Relaxed point defects in Zn2Si2AsP3 (C2)

Each is one defect in a periodic cell, named by the atoms that it adds and removes. Nearby atoms may have rearranged, and its site needn't be the most stable one. Unless it was free, the lattice is the bulk crystal's, which may come from another functional.

One interstitial P atom (As6P19Si12Zn12, charge -1), relaxed in r2SCAN:
49
Lattice="3.4508 -8.1354 4.8595 3.4508 8.1354 4.8595 -4.9675 0 9.6847" pbc="T T T"
P 1.172 -3.998 3.499
P 1.054 1.301 3.606
Zn -0.715 -0.096 4.258
As 3.389 -6.739 4.827
As 3.345 4.189 4.79
Zn 1.621 -2.792 5.493
Zn 1.537 2.702 5.455
P -0.18 -1.36 6.161
P 4.501 -3.686 6.551
Si 3.98 5.501 6.646
Si 3.984 0.082 6.723
Si 3.628 -5.59 6.825
P 2.188 6.743 7.233
P 1.918 -4.228 7.34
P 2.188 1.322 7.26
Si 0.407 0.062 7.808
Si 0.405 5.518 7.802
Si 0.169 -5.386 7.917
P 4.569 -1.258 8.422
P -1.294 1.411 8.354
Zn 2.795 -2.74 8.99
Zn 2.885 2.723 9.031
Zn -3.065 0.064 9.1
As 0.908 -6.694 9.726
As 0.939 -1.26 9.668
As 1.107 4.248 9.652
Zn -0.599 2.585 10.219
Zn -0.908 -2.729 10.323
Zn 4.963 0.022 10.321
P -1.914 4.389 10.653
P 3.234 -4 10.973
P -2.679 -1.303 10.98
P 3.19 1.448 10.991
Si 1.521 -5.339 11.541
Si 1.497 0.087 11.501
Si 1.482 5.531 11.588
P -0.271 -4.127 12.126
P -0.314 1.281 12.112
P -0.24 6.839 12.203
Si -2.064 5.52 12.569
Si -2.08 -5.352 12.679
Si -2.131 0.065 12.689
P 2.174 -1.204 13.18
P 1.934 4.113 13.296
Zn 0.424 -2.606 13.772
Zn 0.19 2.688 13.931
As -1.51 -1.265 14.53
Zn 2.543 -0.015 15.23
P 0.751 1.407 15.837

One interstitial P atom (As6P19Si12Zn12, charge -3), loosely relaxed in r2SCAN:
49
Lattice="3.4508 -8.1354 4.8595 3.4508 8.1354 4.8595 -4.9675 0 9.6847" pbc="T T T"
P 1.163 -3.989 3.523
P 0.722 1.313 3.69
Zn -0.886 -0.127 4.386
As 3.447 -6.619 4.858
As 3.453 4.166 4.868
Zn 1.685 -2.584 5.37
Zn 1.586 2.602 5.496
P -0.201 -1.367 6.21
Si 4.179 -0.36 6.648
Si 4.038 5.565 6.704
Si 3.888 -5.412 6.821
P 2.225 -3.978 7.243
P 2.311 1.156 7.232
P 2.202 6.722 7.334
Si 0.455 0.081 7.824
Si 0.423 5.474 7.821
Si 0.423 -5.23 7.868
P -1.316 1.383 8.339
P -1.357 -3.977 8.472
P 4.642 -1.185 8.729
Zn -3.134 0.03 9.022
Zn 2.839 2.671 8.961
Zn 2.882 -2.686 9.108
As 0.827 -6.634 9.711
As 1.013 -1.223 9.7
As 1.035 4.2 9.678
Zn -0.69 2.638 10.193
Zn -0.921 -2.569 10.371
Zn 5.113 0.124 10.519
P 3.269 -4.059 11.012
P -2.704 -1.127 11
P 3.367 1.554 10.995
Si 1.501 -5.343 11.543
Si 1.715 0.135 11.496
Si 1.509 5.484 11.613
P -2.347 2.944 11.739
P -0.314 -4.122 12.083
P -0.047 1.277 12.054
P -0.273 6.707 12.151
Si -2.276 0.664 12.448
Si -2.114 -5.374 12.658
Si -2.143 5.551 12.737
P 2.199 -1.266 13.166
Zn 0.19 -2.409 13.569
Zn 0.355 2.642 13.919
As -1.72 -0.896 14.187
Zn 2.486 -0.083 15.213
P 0.029 -2.509 15.824
P 0.727 1.318 15.871

One interstitial P atom (As6P19Si12Zn12, charge +2, atomic moments summing to 0.6 μB), loosely relaxed in r2SCAN:
49
Lattice="3.4508 -8.1354 4.8595 3.4508 8.1354 4.8595 -4.9675 0 9.6847" pbc="T T T"
P 1.128 1.398 3.545
Zn -0.57 -0.101 4.219
Zn 2.094 -2.718 4.662
As 3.426 4.11 4.825
As 3.416 -6.691 4.862
Zn 1.605 2.654 5.496
P -0.155 4.027 6.249
P -0.207 -1.363 6.319
Si 3.997 5.444 6.637
Si 3.996 -5.358 6.691
Si 3.986 0.018 6.778
P 1.775 -2.21 6.874
P 2.183 1.262 7.299
P 2.235 6.662 7.298
P 2.151 -4.263 7.559
Si 0.308 -5.492 7.943
Si 0.436 5.456 7.888
Si 0.364 0.117 7.982
P 4.554 3.928 8.234
P 4.618 -1.353 8.464
P -1.393 1.402 8.472
Zn -3.159 -0.041 9.075
Zn 2.778 2.626 9.134
Zn 2.881 -2.71 9.313
As 0.986 4.139 9.736
As 1.002 -6.806 9.773
As 0.948 -1.265 9.788
Zn -0.909 2.756 10.324
Zn -0.889 -2.746 10.359
Zn 5.07 -0.047 10.393
P -2.674 -1.344 10.974
P 3.274 1.34 11.04
Si 1.525 -5.413 11.589
Si 1.514 0.058 11.611
Si 1.49 5.367 11.644
P -0.283 -4.19 12.095
P -0.263 1.355 12.077
P -0.267 6.667 12.156
Si -2.049 -5.467 12.62
Si -2.084 0.157 12.558
Si -2.084 5.462 12.699
P 2.141 -1.356 13.265
P 2.085 4.028 13.354
Zn 0.406 -2.819 13.848
Zn 0.296 2.622 13.965
As -1.236 -1.043 14.355
Zn 2.573 -0.117 15.21
P 0.734 -4.003 15.846
P 0.786 1.282 15.838

One interstitial P atom (As6P19Si12Zn12, charge -2, atomic moments summing to 0.4 μB), loosely relaxed in r2SCAN:
49
Lattice="3.4508 -8.1354 4.8595 3.4508 8.1354 4.8595 -4.9675 0 9.6847" pbc="T T T"
P 1.158 -3.946 3.519
P 0.799 1.285 3.696
Zn -0.858 -0.126 4.332
As 3.376 -1.058 4.769
Zn 1.53 2.71 5.418
Zn 1.652 -2.667 5.462
P -0.222 -1.376 6.172
Si 3.968 0.143 6.721
Si 4.001 5.554 6.663
Si 4.003 -5.406 6.818
P 2.21 -4.086 7.269
P 2.168 1.372 7.265
P 2.18 6.736 7.273
Si 0.41 0.07 7.792
Si 0.429 5.48 7.829
Si 0.384 -5.26 7.871
P -1.326 1.37 8.314
P -1.386 -3.978 8.457
P 4.541 -1.105 8.522
Zn 2.824 -2.667 9.034
Zn -3.139 0.042 9.062
Zn 2.853 2.766 9.055
As 0.853 -6.62 9.722
As 0.996 -1.206 9.674
As 0.991 4.204 9.701
Zn -0.557 2.433 10.199
Zn -0.903 -2.602 10.349
Zn 5.103 0.127 10.411
P 3.242 -3.988 10.989
P -2.693 -1.196 11.019
P 3.356 1.522 10.996
Si 1.512 -5.312 11.542
Si 1.708 0.1 11.508
P -2.223 2.956 11.633
Si 1.47 5.498 11.612
P -0.276 -4.065 12.11
P -0.068 1.167 12.14
P -0.303 6.783 12.126
Si -2.223 0.381 12.636
Si -2.082 -5.288 12.691
Si -2.2 5.701 12.675
P 2.233 -1.253 13.197
Zn 0.31 -2.432 13.701
Zn 0.298 2.707 13.87
As -1.582 4.218 14.445
As -1.501 -6.59 14.542
Zn 2.491 0.02 15.193
P 0.236 -3.31 15.815
P 0.741 1.463 15.855

One interstitial As atom (As7P18Si12Zn12, charge +1), relaxed in r2SCAN:
49
Lattice="3.4508 -8.1354 4.8595 3.4508 8.1354 4.8595 -4.9675 0 9.6847" pbc="T T T"
P 1.119 1.434 3.537
Zn -0.639 0.013 4.203
As 3.423 -1.21 4.844
As 3.449 -6.559 4.875
As 3.43 4.178 4.863
Zn 1.581 -2.679 5.476
Zn 1.563 2.742 5.463
P -0.206 -1.265 6.136
Si 4.018 0.115 6.678
Si 3.958 -5.256 6.772
Si 3.908 5.336 6.852
P 2.22 1.331 7.233
P 2.162 -4.04 7.302
P 2.2 6.706 7.31
Si 0.396 -5.323 7.828
Si 0.419 0.12 7.786
Si 0.38 5.509 7.834
P -0.947 1.875 8.215
P -1.356 -4.007 8.357
P 4.591 -1.217 8.401
P 4.557 3.994 8.527
Zn 2.771 -2.565 9.025
Zn 2.8 2.581 9.105
Zn -3.212 -0.967 9.176
As 0.969 -6.643 9.664
As 0.878 -1.174 9.689
As -2.519 1.155 9.718
As 1.032 4.174 9.668
Zn -0.875 -2.75 10.294
Zn 5.092 -0.054 10.359
Zn -0.798 2.966 10.625
P 3.274 -3.877 10.894
P 3.302 1.369 11.027
P -2.713 -1.601 11.274
Si 1.531 -5.194 11.398
Si 1.561 5.493 11.5
Si 1.535 0.077 11.574
P -0.334 6.631 11.967
P -0.266 -4.074 12.112
P -0.242 1.302 12.173
Si -2.07 -5.308 12.646
Si -2.109 0.109 12.667
Si -2.149 5.527 12.707
P 2.103 -1.304 13.273
Zn 0.301 -2.672 13.917
Zn 0.331 2.741 13.936
Zn 2.566 0.065 15.155
P 0.799 1.44 15.835
P 0.718 -3.93 15.891

One interstitial As atom (As7P18Si12Zn12, charge +3), loosely relaxed in r2SCAN:
49
Lattice="3.4508 -8.1354 4.8595 3.4508 8.1354 4.8595 -4.9675 0 9.6847" pbc="T T T"
P 1.161 -4.006 3.548
P 1.252 1.558 3.45
Zn -1.098 -0.455 4.663
As 3.432 -1.227 4.839
As 3.425 4.182 4.851
Zn 1.641 -2.731 5.454
Zn 1.575 2.736 5.542
P -0.133 -1.46 6.374
Si 4.152 -5.144 6.594
Si 4.006 0.086 6.688
Si 4.09 5.487 6.695
P 2.224 6.701 7.246
P 2.25 -4.081 7.289
P 2.206 1.304 7.271
As 2.507 -7.127 7.527
Si 0.376 -5.284 7.812
Si 0.43 0.1 7.92
Si 0.341 5.528 7.903
P 4.586 -1.336 8.346
P -1.305 1.431 8.43
P -1.368 -4.054 8.475
Zn 2.818 2.74 9.016
Zn 2.809 -2.69 9.103
Zn -3.056 0.004 9.061
As 0.983 -1.235 9.743
As 1.01 4.205 9.718
As 0.898 -6.581 9.765
Zn 4.97 0.036 10.13
Zn -0.856 -2.709 10.339
Zn -0.837 2.744 10.329
P 3.283 -3.964 11.029
P -2.642 -1.297 10.964
P 3.235 1.461 10.975
Si 1.581 -5.297 11.641
Si 1.516 0.119 11.559
Si 1.498 5.433 11.656
P -0.26 -4.109 12.122
P -0.287 1.346 12.12
P -0.238 6.755 12.16
Si -2.077 -5.323 12.654
Si -2.046 0.057 12.652
Si -2.034 5.54 12.689
P 2.113 -1.229 13.261
Zn 0.325 -2.635 13.856
Zn 0.297 2.681 13.949
As -1.421 -6.61 14.513
Zn 2.527 -0.047 15.236
P 0.9 -3.87 15.768
P 0.791 1.406 15.853

One interstitial As atom (As7P18Si12Zn12, charge -1), relaxed in r2SCAN:
49
Lattice="3.4508 -8.1354 4.8595 3.4508 8.1354 4.8595 -4.9675 0 9.6847" pbc="T T T"
As 0.403 0.553 2.931
P 1.135 -4.013 3.508
P 1.951 2.18 3.62
Zn -1.12 -0.284 4.47
As 3.365 -1.189 4.803
Zn 1.611 -2.755 5.463
Zn 1.612 2.855 5.773
P -0.221 -1.424 6.22
Si 4.071 -5.357 6.725
Si 3.96 0.062 6.692
Si 4.053 5.57 6.706
P 2.094 6.629 7.227
P 2.23 -4.163 7.267
P 2.174 1.261 7.337
Si 0.421 -5.39 7.804
Si 0.315 5.445 7.828
Si 0.357 0.049 7.853
P 4.588 -1.327 8.377
P -1.383 1.378 8.378
Zn 2.811 -2.743 9.038
Zn -3.161 -0.037 9.049
Zn 2.816 2.721 9.077
As 0.785 -6.652 9.742
As 0.977 -1.276 9.67
As 0.933 4.146 9.687
Zn -0.871 -2.776 10.235
Zn 5.085 -0.014 10.29
Zn -0.937 2.71 10.31
P -2.573 -1.345 10.929
P 3.162 -4.036 11.006
P 3.312 1.381 10.958
Si 1.555 0.086 11.487
Si 1.45 -5.375 11.564
Si 1.476 5.421 11.585
P -0.307 -4.1 12.085
P -0.256 1.267 12.052
P -0.299 6.705 12.101
Si -2.097 -5.347 12.613
Si -2.154 0.143 12.631
Si -2.104 5.475 12.62
P 2.088 -1.288 13.2
P 2.099 4.023 13.232
Zn 0.261 -2.613 13.825
Zn 0.292 2.651 13.858
As -1.52 -6.625 14.475
As -1.476 4.234 14.554
Zn 2.45 -0.057 15.179
P 0.744 -3.918 15.69
P 0.708 1.392 15.808

One interstitial As atom (As7P18Si12Zn12, charge -3), loosely relaxed in r2SCAN:
49
Lattice="3.4508 -8.1354 4.8595 3.4508 8.1354 4.8595 -4.9675 0 9.6847" pbc="T T T"
P 1.17 -3.975 3.523
P 0.68 1.293 3.672
Zn -0.918 -0.145 4.383
As 3.436 4.148 4.854
Zn 1.684 -2.583 5.384
Zn 1.552 2.584 5.459
P -0.206 -1.366 6.209
Si 4.139 -0.301 6.665
Si 4.035 5.556 6.691
Si 3.91 -5.376 6.821
P 2.302 1.186 7.234
P 2.216 -3.981 7.258
P 2.197 6.706 7.327
Si 0.458 0.082 7.821
Si 0.422 5.459 7.823
Si 0.413 -5.228 7.884
P -1.298 1.395 8.338
P -1.378 -3.984 8.472
P 4.637 -1.146 8.73
Zn -3.115 0.062 9.033
Zn 2.85 2.693 8.973
Zn 2.889 -2.679 9.104
As 0.81 -6.642 9.721
As 1.025 -1.218 9.693
As 1.03 4.199 9.691
Zn -0.659 2.602 10.219
Zn -0.919 -2.565 10.346
Zn 5.137 0.145 10.532
P 3.266 -4.058 11.005
P -2.707 -1.143 10.993
P 3.39 1.569 10.994
Si 1.499 -5.34 11.54
Si 1.747 0.145 11.479
Si 1.503 5.488 11.62
P -2.316 2.84 11.769
P -0.318 -4.116 12.059
P -0.03 1.222 12.066
P -0.259 6.749 12.156
Si -2.307 0.623 12.458
Si -2.11 -5.362 12.662
Si -2.112 5.628 12.8
P 2.221 -1.253 13.156
Zn 0.2 -2.357 13.489
Zn 0.343 2.623 13.901
As -1.71 -0.892 14.206
As -1.504 -6.595 14.547
Zn 2.464 -0.073 15.212
As 0.013 -2.681 15.814
P 0.714 1.33 15.877

One interstitial As atom (As7P18Si12Zn12, charge +2, atomic moments summing to 0.6 μB), loosely relaxed in r2SCAN:
49
Lattice="3.4508 -8.1354 4.8595 3.4508 8.1354 4.8595 -4.9675 0 9.6847" pbc="T T T"
P 1.127 1.445 3.546
Zn -0.633 0.027 4.216
As 3.415 -6.534 4.876
As 3.432 -1.196 4.859
As 3.446 4.197 4.853
Zn 1.585 -2.67 5.472
Zn 1.576 2.75 5.469
P -0.204 -1.261 6.14
Si 4.015 0.121 6.696
Si 3.954 -5.245 6.785
Si 3.911 5.358 6.849
P 2.208 1.339 7.246
P 2.166 -4.023 7.301
P 2.215 6.736 7.311
Si 0.41 -5.32 7.82
Si 0.434 0.094 7.813
Si 0.389 5.544 7.83
P -1.082 1.747 8.239
P 4.596 -1.24 8.398
P 4.573 4.01 8.514
Zn 2.778 -2.588 9.053
Zn 2.815 2.592 9.103
Zn -3.341 -1.108 9.219
As 1.056 4.208 9.638
As 0.981 -6.625 9.667
As 0.902 -1.178 9.712
As -2.597 1.09 9.806
Zn -0.856 -2.753 10.267
Zn 5.089 -0.059 10.352
Zn -0.774 2.921 10.47
P 3.286 -3.898 10.934
P 3.31 1.375 11.018
P -2.666 -1.586 11.311
Si 1.518 -5.188 11.415
Si 1.561 5.49 11.505
Si 1.542 0.094 11.582
P -0.333 6.643 11.946
P -0.267 -4.054 12.111
P -0.237 1.342 12.136
Si -2.066 -5.295 12.621
Si -2.075 0.146 12.7
Si -2.144 5.508 12.669
P 2.099 4.119 13.212
P 2.106 -1.285 13.28
Zn 0.303 -2.655 13.912
Zn 0.33 2.74 13.926
Zn 2.576 0.097 15.149
P 0.729 -3.963 15.846
P 0.792 1.442 15.828

One interstitial Si atom (As6P18Si13Zn12, charge +4), relaxed in r2SCAN:
49
Lattice="3.4508 -8.1354 4.8595 3.4508 8.1354 4.8595 -4.9675 0 9.6847" pbc="T T T"
P 1.343 1.464 3.477
Zn -0.809 -0.161 4.294
As 3.234 4.3 4.865
Zn 1.582 -2.766 5.469
Zn 1.446 2.698 5.622
P -0.166 -1.367 6.162
Si 3.885 -5.361 6.636
Si 3.975 0.085 6.677
Si 4.078 5.467 6.808
P 2.242 6.692 7.229
P 2.183 -4.109 7.288
P 2.18 1.281 7.266
Si 0.397 -5.355 7.828
Si 0.401 0.042 7.832
Si 0.413 5.487 7.844
P -1.364 1.342 8.322
P -1.354 -4.02 8.384
P 4.526 -1.226 8.411
P 4.593 4.053 8.433
Zn 2.793 2.672 9.04
Zn 2.806 -2.706 9.066
Zn -3.122 -0.022 9.05
As 0.986 -6.659 9.668
As 0.95 -1.251 9.699
As 0.987 4.173 9.691
Zn -0.794 2.645 10.118
Zn -0.841 -2.777 10.327
Zn 5.056 0.002 10.35
P -2.662 -1.406 10.907
P 3.195 -3.977 11.009
P 3.306 1.435 10.971
P -2.666 4.108 11.081
Si 1.516 -5.367 11.538
Si 1.674 0.04 11.499
Si 1.5 5.487 11.552
P -0.323 1.163 12.03
P -0.277 -4.17 12.114
P -0.269 6.767 12.095
Si -2.06 -0.175 12.649
Si -2.082 -5.369 12.682
Si -1.815 2.753 12.713
Si -2.131 5.704 12.679
P 2.17 -1.271 13.261
Zn 0.389 -2.684 13.756
Zn 0.438 2.671 13.957
As -1.517 -6.716 14.507
As -1.49 -1.355 14.576
Zn 2.582 0.034 15.173
P 0.76 1.395 15.843

One interstitial Si atom (As6P18Si13Zn12, charge +2), loosely relaxed in r2SCAN:
49
Lattice="3.4508 -8.1354 4.8595 3.4508 8.1354 4.8595 -4.9675 0 9.6847" pbc="T T T"
P 1.139 -3.993 3.536
P 1.164 1.421 3.542
Zn -0.576 -0.114 4.493
As 3.427 4.18 4.851
Zn 1.626 -2.72 5.458
Zn 1.592 2.716 5.522
P -0.146 -1.4 6.292
Si 4.05 -5.281 6.696
Si 3.994 0.073 6.658
Si 4.053 5.517 6.68
Si 2.21 -7.078 7.28
P 2.213 -4.078 7.279
P 2.209 1.289 7.28
P 2.21 6.742 7.281
Si 0.373 -5.278 7.864
Si 0.424 0.074 7.906
Si 0.368 5.517 7.88
P 4.56 -1.4 8.274
P -1.377 -4.008 8.444
P -1.33 1.398 8.401
Zn -3.099 -0.019 9.036
Zn 2.829 2.715 9.038
Zn 2.792 -2.722 9.103
As 0.945 -6.646 9.737
As 0.977 -1.25 9.742
As 0.996 4.181 9.708
Zn 4.999 -0.107 10.066
Zn -0.879 -2.71 10.347
Zn -0.855 2.7 10.304
P 3.28 -3.995 11.024
P -2.651 -1.282 10.966
P 3.256 1.421 11.02
Si 1.555 -5.325 11.602
Si 1.514 0.077 11.579
Si 1.5 5.473 11.593
P -0.273 -4.124 12.122
P -0.273 1.335 12.121
P -0.275 6.73 12.122
Si -2.101 -5.322 12.644
Si -2.058 0.079 12.667
Si -2.049 5.475 12.655
P 2.104 -1.284 13.281
Zn 0.331 -2.71 13.899
Zn 0.308 2.699 13.941
As -1.492 -6.646 14.506
As -1.524 -1.25 14.503
Zn 2.549 -0.019 15.21
P 0.83 -4.006 15.803
P 0.781 1.398 15.846

One interstitial Si atom (As6P18Si13Zn12, charge +3, atomic moments summing to 0.5 μB), relaxed in r2SCAN:
49
Lattice="3.4508 -8.1354 4.8595 3.4508 8.1354 4.8595 -4.9675 0 9.6847" pbc="T T T"
P 1.198 1.377 3.48
P 1.14 -4.066 3.57
Zn -0.742 -0.091 4.271
As 3.461 -1.334 4.894
As 3.393 4.253 4.859
Zn 1.575 -2.756 5.474
Zn 1.508 2.713 5.567
P -0.171 -1.343 6.152
Si 3.869 -5.372 6.634
Si 3.995 0.079 6.693
Si 4.046 5.508 6.826
P 2.168 -4.121 7.28
P 2.194 1.288 7.257
P 2.218 6.723 7.257
Si 0.39 -5.368 7.828
Si 0.409 0.051 7.829
Si 0.419 5.49 7.841
P -1.353 1.357 8.339
P -1.335 -4.024 8.381
P 4.556 -1.262 8.412
Zn -3.117 -0.023 9.045
Zn 2.797 2.673 9.046
Zn 2.813 -2.72 9.055
As 0.974 -6.662 9.679
As 0.961 -1.267 9.678
As 0.988 4.174 9.689
Zn -0.811 2.667 10.157
Zn -0.845 -2.767 10.32
Zn 5.053 -0.005 10.343
P -2.661 -1.387 10.928
P 3.227 -3.99 10.998
P 3.286 1.412 10.975
Si 1.526 -5.362 11.538
Si 1.635 0.015 11.498
Si 1.518 5.488 11.548
P -0.27 -4.154 12.113
P -0.297 1.214 12.084
P -0.262 6.755 12.091
Si -2.081 -5.359 12.669
Si -2.058 -0.129 12.66
Si -1.934 2.716 12.72
Si -2.097 5.649 12.687
P 2.155 -1.296 13.255
Zn 0.355 -2.682 13.787
Zn 0.433 2.693 13.961
As -1.523 -6.713 14.491
Zn 2.583 0.012 15.166
P 0.778 1.389 15.841
P 0.751 -4.024 15.9

One interstitial Si atom (As6P18Si13Zn12, charge +1, atomic moments summing to 0.4 μB), loosely relaxed in r2SCAN:
49
Lattice="3.4508 -8.1354 4.8595 3.4508 8.1354 4.8595 -4.9675 0 9.6847" pbc="T T T"
P 1.15 -3.982 3.51
P 1.169 1.41 3.567
Zn -0.55 -0.069 4.541
As 3.431 4.17 4.838
Zn 1.638 -2.739 5.461
Zn 1.581 2.738 5.525
P -0.131 -1.412 6.3
Si 3.994 -5.365 6.69
Si 3.998 0.092 6.666
Si 4.042 5.522 6.661
Si 2.21 -7.219 7.276
P 2.211 -4.106 7.278
P 2.209 1.312 7.279
P 2.209 6.736 7.28
Si 0.43 -5.366 7.871
Si 0.42 0.094 7.899
Si 0.378 5.517 7.901
P 4.545 -1.415 8.265
P -1.332 -4.043 8.437
P -1.337 1.413 8.415
Zn -3.124 0.007 9.031
Zn 2.84 2.735 9.034
Zn 2.778 -2.743 9.098
As 0.98 -1.238 9.725
As 0.99 4.168 9.723
As 0.994 -6.639 9.803
Zn 4.974 -0.065 10.014
Zn -0.891 -2.681 10.313
Zn -0.865 2.697 10.328
P 3.267 -3.984 11.05
P -2.665 -1.265 10.958
P 3.253 1.41 10.995
Si 1.521 -5.277 11.645
Si 1.52 0.074 11.573
Si 1.513 5.457 11.609
P -0.275 -4.032 12.12
P -0.271 1.316 12.125
P -0.275 6.717 12.122
Si -2.069 -5.275 12.601
Si -2.061 5.458 12.639
Si -2.062 0.077 12.674
P 2.116 -1.271 13.288
Zn 0.34 -2.685 13.932
Zn 0.32 2.7 13.924
As -1.539 -6.636 14.439
As -1.527 -1.239 14.52
Zn 2.576 0.007 15.212
P 0.787 -4.042 15.809
P 0.788 1.41 15.834

P in place of one Zn atom (As6P19Si12Zn11, charge +3), relaxed in r2SCAN:
48
Lattice="3.4508 -8.1354 4.8595 3.4508 8.1354 4.8595 -4.9675 0 9.6847" pbc="T T T"
P 1.176 -4.051 3.557
P 1.07 1.352 3.607
P -0.66 0.002 4.22
As 3.423 4.19 4.891
Zn 1.642 -2.73 5.431
Zn 1.593 2.72 5.54
P -0.174 -1.272 6.075
Si 3.933 -5.344 6.68
Si 4.05 0.065 6.715
Si 4.082 5.484 6.749
P 2.179 -4.093 7.28
P 2.251 1.31 7.263
P 2.239 6.783 7.322
Si 0.398 -5.347 7.756
Si 0.444 0.14 7.847
Si 0.369 5.516 7.899
P -1.313 -4.002 8.373
P 4.606 -1.309 8.43
P -1.321 1.398 8.406
Zn 2.81 -2.693 9.069
Zn -3.109 -0.016 9.057
Zn 2.823 2.706 9.054
As 0.981 -6.694 9.696
As 0.95 -1.256 9.671
As 0.954 4.142 9.683
Zn -0.867 -2.725 10.309
Zn 5.031 0.046 10.32
Zn -0.902 2.687 10.347
P 3.304 -3.967 10.996
P -2.645 -1.316 10.98
P 3.226 1.39 10.979
P -2.687 4.063 11.045
Si 1.475 0.072 11.549
Si 1.474 5.472 11.512
Si 1.616 -5.327 11.611
P -0.248 -4.162 12.066
P -0.324 1.314 12.149
P -0.279 6.712 12.138
Si -2.046 -5.376 12.674
Si -2.064 -0.009 12.713
Si -2.09 5.49 12.709
P 2.075 -1.316 13.248
Zn 0.341 -2.799 13.912
Zn 0.326 2.729 13.928
As -1.508 -6.694 14.533
As -1.474 -1.29 14.564
Zn 2.539 -0.088 15.193
P 0.823 1.403 15.829

As in place of one Zn atom (As7P18Si12Zn11, charge +3), relaxed in r2SCAN:
48
Lattice="3.4508 -8.1354 4.8595 3.4508 8.1354 4.8595 -4.9675 0 9.6847" pbc="T T T"
P 1.171 -4.052 3.558
P 1.151 1.418 3.581
As -0.667 0.007 4.222
As 3.434 4.189 4.877
Zn 1.652 -2.748 5.44
Zn 1.607 2.735 5.549
P -0.156 -1.33 6.153
Si 3.953 -5.334 6.668
Si 4.034 0.063 6.713
Si 4.086 5.47 6.736
P 2.218 6.725 7.241
P 2.191 -4.104 7.287
P 2.238 1.306 7.267
Si 0.392 -5.337 7.758
Si 0.44 0.131 7.87
Si 0.366 5.497 7.886
P -1.321 -4.007 8.382
P 4.598 -1.313 8.42
P -1.327 1.396 8.41
Zn 2.81 -2.699 9.07
Zn -3.111 -0.017 9.057
Zn 2.823 2.701 9.056
As 0.903 -6.643 9.726
As 0.956 -1.259 9.686
As 0.965 4.147 9.684
Zn -0.871 -2.722 10.315
Zn 5.035 0.045 10.297
Zn -0.89 2.694 10.341
P 3.291 -3.983 10.994
P -2.649 -1.312 10.98
P 3.241 1.39 10.982
P -2.673 4.076 11.03
Si 1.466 5.465 11.53
Si 1.596 -5.321 11.622
Si 1.494 0.072 11.55
P -0.26 -4.15 12.081
P -0.302 1.313 12.136
P -0.282 6.717 12.137
Si -2.052 -5.376 12.677
Si -2.045 0.003 12.699
Si -2.09 5.495 12.702
P 2.087 -1.315 13.247
Zn 0.343 -2.779 13.914
Zn 0.327 2.715 13.925
As -1.504 -6.692 14.53
As -1.485 -1.283 14.556
Zn 2.512 -0.088 15.198
P 0.802 1.402 15.836

Zn in place of one P atom (As6P17Si12Zn13, charge +1), loosely relaxed in r2SCAN:
48
Lattice="3.4508 -8.1354 4.8595 3.4508 8.1354 4.8595 -4.9675 0 9.6847" pbc="T T T"
Zn 1.208 1.387 3.387
Zn -0.885 -0.194 4.288
As 3.456 -6.648 4.867
Zn 1.563 -2.694 5.376
Zn 1.641 2.889 5.751
P -0.211 -1.347 6.143
Si 3.874 -5.208 6.708
Si 4.05 0.012 6.673
Si 4.036 5.44 6.674
P 2.085 -4.007 7.2
P 2.203 1.217 7.209
P 2.239 6.71 7.214
Si 0.38 -5.338 7.766
Si 0.377 0.046 7.828
Si 0.413 5.502 7.831
P 4.602 -1.322 8.406
P -1.343 1.384 8.369
P 4.58 4.067 8.371
Zn 2.78 -2.695 9.012
Zn 2.799 2.665 9.032
Zn -3.128 -0.018 9.077
As 1.003 -6.622 9.638
As 0.945 -1.265 9.677
As 0.94 4.13 9.665
Zn -0.882 -2.773 10.267
Zn 5.075 0.006 10.298
Zn -0.905 2.638 10.335
P 3.213 -3.975 10.97
P -2.645 -1.37 10.968
P 3.263 1.369 10.962
Si 1.523 -5.364 11.549
Si 1.528 0.043 11.533
Si 1.492 5.444 11.53
P -0.279 -4.144 12.079
P -0.288 1.227 12.117
P -0.272 6.717 12.114
Si -2.089 5.489 12.638
Si -2.071 -5.38 12.665
Si -2 -0.123 12.756
P 2.135 -1.317 13.24
P 2.073 4.07 13.221
Zn 0.427 -2.815 13.887
Zn 0.32 2.635 13.877
As -1.513 4.137 14.469
As -1.407 -1.41 14.572
Zn 2.6 -0.024 15.161
P 0.788 -4.06 15.845
P 0.799 1.384 15.818

Zn in place of one P atom (As6P17Si12Zn13, charge -1), relaxed in r2SCAN:
48
Lattice="3.4508 -8.1354 4.8595 3.4508 8.1354 4.8595 -4.9675 0 9.6847" pbc="T T T"
Zn 1.253 1.445 3.42
P 1.138 -4.025 3.525
Zn -0.563 0.175 4.463
As 3.291 4.059 4.831
Zn 1.574 -2.667 5.431
Zn 1.326 2.5 5.584
P -0.209 -1.315 6.205
Si 3.973 -5.263 6.656
Si 4.004 0.044 6.702
Si 3.994 5.453 6.668
P 2.156 -4.041 7.215
P 2.217 1.255 7.351
P 2.32 6.823 7.356
Si 0.42 -5.334 7.824
Si 0.41 0.043 7.904
Si 0.476 5.564 7.874
P 4.623 -1.319 8.41
P -1.329 1.403 8.401
Zn 2.825 -2.727 9.048
Zn -3.125 -0.005 9.077
Zn 2.84 2.699 9.095
As 0.928 -6.614 9.729
As 0.979 -1.285 9.735
As 0.985 4.181 9.701
Zn -0.863 -2.803 10.286
Zn 5.127 -0.014 10.339
Zn -0.872 2.687 10.338
P -2.633 -1.414 10.918
P 3.255 -3.955 11.049
P 3.333 1.389 10.998
Si 1.597 0.074 11.549
Si 1.523 -5.311 11.591
Si 1.513 5.484 11.578
P -0.282 -4.114 12.138
P -0.23 1.231 12.073
P -0.287 6.71 12.144
Si -2.094 -5.36 12.65
Si -2.019 -0.028 12.627
Si -2.091 5.452 12.662
P 2.08 4.058 13.235
P 2.169 -1.273 13.267
Zn 0.401 -2.699 13.91
Zn 0.25 2.669 13.874
As -1.512 -6.627 14.503
As -1.46 -1.306 14.526
Zn 2.554 0.003 15.217
P 0.812 -4.001 15.787
P 0.749 1.401 15.817
